Relaxed structures: Pm-3m HoMg(110) on F-43m SiGe(110)

1 cell of HoMg(110) on 1 of SiGe(110), with [001] along [1-10]; the film is strained by +3.9% and +3.9% in the plane and −1.8% along its normal. The learned potential PET-MAD placed the film on the substrate, for up to three pairs of terminations. DFT then relaxed up to 6 Å on each side of the interface, with the rest of the substrate held and the rest of the film rigid, and the same atoms of each slab alone.

The interface (12 Ge, 2 H, 5 Ho, 5 Mg and 12 Si atoms), relaxed in r2SCAN+rVV10:
36
Lattice="3.9106 0 0 0 5.5305 0 0 0 50.4" pbc="T T F"
H 0.014 0.519 7.542
H 1.962 3.64 7.512
Si 0.007 1.399 8.75
Ge 1.963 2.748 8.765
Ge 0.007 0.002 10.685
Si 1.961 4.153 10.684
Si 0.003 1.384 12.637
Ge 1.959 2.767 12.639
Ge 0 0 14.593
Si 1.955 4.148 14.593
Si 0 1.383 16.549
Ge 1.955 2.765 16.549
Ge 0 0 18.504
Si 1.955 4.148 18.504
Si 0 1.383 20.459
Ge 1.955 2.765 20.459
Ge 0 0 22.415
Si 1.955 4.148 22.415
Si 0 1.383 24.37
Ge 1.955 2.765 24.37
Si 1.954 4.144 26.342
Ge 3.91 5.528 26.312
Si 3.909 1.365 28.269
Ge 1.954 2.77 28.324
Ge 3.908 0.051 30.251
Si 1.952 3.984 30.44
Ho 1.952 1.34 32.094
Mg 3.907 4.036 32.508
Mg 3.906 1.287 34.814
Ho 1.95 4.055 35.046
Ho 1.951 1.318 37.559
Mg 3.906 4.083 37.559
Mg 3.908 1.32 40.16
Ho 1.946 4.083 40.237
Ho 1.947 1.31 42.697
Mg 3.904 4.077 42.865

The strained slab of Pm-3m HoMg(110) alone (5 Ho and 5 Mg atoms), relaxed in r2SCAN+rVV10:
10
Lattice="3.9106 0 0 0 5.5305 0 0 0 24" pbc="T T F"
Mg 3.903 4.065 6.703
Ho 1.948 1.3 6.951
Ho 1.947 4.067 9.313
Mg 3.903 1.302 9.458
Ho 1.948 1.304 12.001
Mg 3.904 4.07 12.001
Mg 3.906 1.306 14.601
Ho 1.944 4.069 14.679
Ho 1.945 1.296 17.138
Mg 3.901 4.063 17.306
